Relaxed crystal structures

TiNbTe3 (Cm), relaxed in r2SCAN+D4:
{"group": "Cm", "cell": {"a": 20.427, "b": 3.779, "c": 6.688, "beta": 92.72}, "sites": [["Ti", "2a", 0, 0, 0], ["Ti", "2a", 0.4949, 0, 0.5969], ["Nb", "2a", 0.1716, 0, 0.1387], ["Nb", "2a", 0.666, 0, 0.503], ["Te", "2a", 0.0698, 0, 0.3935], ["Te", "2a", 0.2378, 0, 0.7482], ["Te", "2a", 0.4308, 0, 0.2036], ["Te", "2a", 0.596, 0, 0.8901], ["Te", "2a", 0.7666, 0, 0.2401], ["Te", "2a", 0.9065, 0, 0.6992]]}

TiNbTe3 (Cm), no spin, relaxed in r2SCAN+D4:
{"group": "Cm", "cell": {"a": 20.344, "b": 3.739, "c": 6.73, "beta": 92.68}, "sites": [["Ti", "2a", 0, 0, 0], ["Ti", "2a", 0.4954, 0, 0.5984], ["Nb", "2a", 0.1698, 0, 0.1372], ["Nb", "2a", 0.6654, 0, 0.5021], ["Te", "2a", 0.0686, 0, 0.3936], ["Te", "2a", 0.237, 0, 0.7489], ["Te", "2a", 0.4315, 0, 0.2082], ["Te", "2a", 0.5943, 0, 0.8857], ["Te", "2a", 0.7657, 0, 0.2395], ["Te", "2a", 0.9052, 0, 0.7069]]}

AuGeTe3 (R3m), relaxed in r2SCAN+D4:
{"group": "R3m", "cell": {"a": 4.153, "c": 25.986}, "sites": [["Ge", "3a", 0, 0, 0.5977], ["Au", "3a", 0, 0, 0.3948], ["Te", "3a", 0, 0, 0.0011], ["Te", "3a", 0, 0, 0.784], ["Te", "3a", 0, 0, 0.2063]]}

GeNbTe3 (P3m1), relaxed in r2SCAN+D4:
{"group": "P3m1", "cell": {"a": 3.811, "c": 11.199}, "sites": [["Nb", "1a", 0, 0, 0], ["Ge", "1a", 0, 0, 0.4047], ["Te", "1b", "1/3", "2/3", 0.1595], ["Te", "1b", "1/3", "2/3", 0.8429], ["Te", "1c", "2/3", "1/3", 0.5439]]}

AlZrTe3 (R3m), relaxed in r2SCAN+D4:
{"group": "R3m", "cell": {"a": 4.088, "c": 31.436}, "sites": [["Zr", "3a", 0, 0, 0.7196], ["Al", "3a", 0, 0, 0.5244], ["Te", "3a", 0, 0, -0.0009], ["Te", "3a", 0, 0, 0.4422], ["Te", "3a", 0, 0, 0.2291]]}

TiGeTe3 (R3m), relaxed in r2SCAN+D4:
{"group": "R3m", "cell": {"a": 3.894, "c": 32.01}, "sites": [["Ge", "3a", 0, 0, 0.5884], ["Ti", "3a", 0, 0, 0.3868], ["Te", "3a", 0, 0, 0.0013], ["Te", "3a", 0, 0, 0.7711], ["Te", "3a", 0, 0, 0.2075]]}

CdSiTe3 (P-31m), relaxed in r2SCAN+D3:
{"group": "P-31m", "cell": {"a": 7.084, "c": 6.79}, "sites": [["Cd", "2c", "1/3", "2/3", 0], ["Si", "2e", 0, 0, 0.1703], ["Te", "6k", 0.3381, 0, 0.2785]]}

PtRhTe3 (P63mc), relaxed in r2SCAN+D3:
{"group": "P6_3mc", "cell": {"a": 4.021, "c": 16.206}, "sites": [["Rh", "2a", 0, 0, 0.165], ["Pt", "2a", 0, 0, 0.3479], ["Te", "2b", "1/3", "2/3", 0.2519], ["Te", "2b", "1/3", "2/3", 0.5855], ["Te", "2b", "1/3", "2/3", 0.9293]]}

BiZrTe3 (R3m), relaxed in r2SCAN+D3:
{"group": "R3m", "cell": {"a": 4.13, "c": 31.779}, "sites": [["Bi", "3a", 0, 0, 0.5951], ["Zr", "3a", 0, 0, 0.394], ["Te", "3a", 0, 0, 0.0045], ["Te", "3a", 0, 0, 0.78], ["Te", "3a", 0, 0, 0.2059]]}

GeSiTe3 (R-3), relaxed in r2SCAN+D4:
{"group": "R-3", "cell": {"a": 6.873, "c": 21.38}, "sites": [["Si", "6c", 0, 0, 0.0541], ["Ge", "6c", 0, 0, 0.3329], ["Te", "18f", 0.0001, 0.3498, 0.9121]]}

GeSiTe3 (R3m), relaxed in r2SCAN+D4:
{"group": "R3m", "cell": {"a": 3.924, "c": 31.12}, "sites": [["Ge", "3a", 0, 0, 0.5905], ["Si", "3a", 0, 0, 0.3809], ["Te", "3a", 0, 0, -0.0035], ["Te", "3a", 0, 0, 0.7633], ["Te", "3a", 0, 0, 0.2083]]}

GaGeTe3 (R3m), relaxed in r2SCAN+D4:
{"group": "R3m", "cell": {"a": 4.085, "c": 31.277}, "sites": [["Ge", "3a", 0, 0, 0.7146], ["Ga", "3a", 0, 0, 0.5192], ["Te", "3a", 0, 0, -0.0007], ["Te", "3a", 0, 0, 0.4374], ["Te", "3a", 0, 0, 0.2254]]}
